Relaxed structures: Pm-3m Ba3SnO(100) on Fm-3m LiBr(100)

1 cell of Ba3SnO(100) on 2 of LiBr(100), with [001] along [001]; the film is strained by +0.1% and +0.1% in the plane and +0.1% along its normal. The learned potential PET-MAD placed the film on the substrate, for up to three pairs of terminations. DFT then relaxed up to 6 Å on each side of the interface, with the rest of the substrate held and the rest of the film rigid, and the same atoms of each slab alone.

The interface (9 Ba, 14 Br, 14 Li, 3 O and 3 Sn atoms), relaxed in r2SCAN+rVV10:
43
Lattice="3.8478 3.8478 0 -3.8478 3.8478 0 0 0 48" pbc="T T F"
Br -1.922 5.768 7.174
Br 1.925 5.768 7.174
Li 0.002 0.001 7.409
Li 0.002 3.849 7.409
Li -1.912 1.931 9.887
Li -1.912 5.779 9.887
Br 0.002 3.845 9.971
Br 0.002 7.692 9.971
Li 0 0 12.654
Br -1.924 1.924 12.654
Br 1.924 1.924 12.654
Li 0 3.848 12.654
Br 0 0 15.375
Li -1.924 1.924 15.375
Li 1.924 1.924 15.375
Br 0 3.848 15.375
Li 0 0 18.096
Br -1.924 1.924 18.096
Br 1.924 1.924 18.096
Li 0 3.848 18.096
Li 1.785 1.927 20.835
Br -0.131 3.85 20.823
Br 3.717 3.85 20.827
Li 1.785 5.774 20.835
Li -0.278 3.853 23.456
Br 1.688 1.923 23.564
Li 3.561 3.853 23.624
Br 1.687 5.781 23.565
Ba 1.349 1.938 26.936
Ba 1.349 5.77 26.938
O -0.561 3.854 27.063
Sn 3.231 3.854 29.607
Ba -0.619 3.855 29.674
Ba 1.292 1.931 32.393
O -0.632 3.854 32.394
Ba 1.293 5.776 32.393
Ba -0.633 3.854 35.115
Sn 3.217 3.853 35.115
Ba 1.298 1.936 37.818
Ba 1.296 5.78 37.815
O -0.632 3.861 37.966
Sn 3.217 3.858 40.233
Ba -0.632 3.855 40.703

The strained slab of Pm-3m Ba3SnO(100) alone (9 Ba, 3 O and 3 Sn atoms), relaxed in r2SCAN+rVV10:
15
Lattice="3.8478 3.8478 0 -3.8478 3.8478 0 0 0 26.88" pbc="T T F"
Ba 0.135 1.947 6.515
Ba 0.137 5.793 6.512
O -1.788 3.869 6.725
Sn 2.06 3.871 9.158
Ba -1.789 3.872 9.289
Ba 0.136 1.95 12.012
O -1.788 3.874 12.013
Ba 0.137 5.795 12.012
Ba -1.789 3.874 14.735
Sn 2.061 3.873 14.735
Ba 0.142 1.955 17.437
Ba 0.139 5.799 17.434
O -1.788 3.881 17.585
Sn 2.061 3.877 19.853
Ba -1.788 3.874 20.323

The interface (9 Ba, 14 Br, 14 Li, 3 O and 3 Sn atoms), relaxed in r2SCAN+rVV10:
43
Lattice="3.8478 3.8478 0 -3.8478 3.8478 0 0 0 48" pbc="T T F"
Br -1.922 5.768 7.303
Br 1.925 5.768 7.303
Li 0.002 0.001 7.537
Li 0.002 3.849 7.537
Li -1.912 1.931 10.016
Li -1.912 5.779 10.016
Br 0.002 3.845 10.1
Br 0.002 7.692 10.1
Li 0 0 12.783
Br -1.924 1.924 12.783
Br 1.924 1.924 12.783
Li 0 3.848 12.783
Br 0 0 15.504
Li -1.924 1.924 15.504
Li 1.924 1.924 15.504
Br 0 3.848 15.504
Li 0 0 18.224
Br -1.924 1.924 18.224
Br 1.924 1.924 18.224
Li 0 3.848 18.224
Br 0.005 3.846 20.892
Li -1.939 1.954 20.979
Br 3.82 3.844 20.957
Li -1.942 5.734 20.986
Li 0.122 3.85 23.315
Br -1.958 2.001 23.801
Br -1.962 5.685 23.799
Li 3.42 3.837 24.459
Ba -1.141 3.805 26.775
Sn 2.82 3.812 27.401
Ba 0.84 1.901 29.678
O -1.106 3.807 29.651
Ba 0.838 5.714 29.679
Ba -1.137 3.805 32.412
Sn 2.713 3.804 32.412
Ba 0.787 1.882 35.133
O -1.136 3.805 35.134
Ba 0.789 5.727 35.133
Ba -1.142 3.8 37.859
Sn 2.713 3.802 38.044
O -1.131 3.802 40.414
Ba 0.786 1.875 40.586
Ba 0.788 5.715 40.591

The strained slab of Pm-3m Ba3SnO(100) alone (9 Ba, 3 O and 3 Sn atoms), relaxed in r2SCAN+rVV10:
15
Lattice="3.8478 3.8478 0 -3.8478 3.8478 0 0 0 26.88" pbc="T T F"
Ba -1.778 3.765 6.594
Sn 2.071 3.766 7.105
Ba 0.146 1.844 9.418
O -1.778 3.765 9.361
Ba 0.146 5.691 9.418
Ba -1.779 3.767 12.158
Sn 2.071 3.766 12.158
Ba 0.146 1.843 14.879
O -1.778 3.767 14.88
Ba 0.147 5.688 14.879
Ba -1.784 3.762 17.604
Sn 2.072 3.764 17.789
O -1.772 3.763 20.159
Ba 0.144 1.837 20.331
Ba 0.146 5.676 20.336
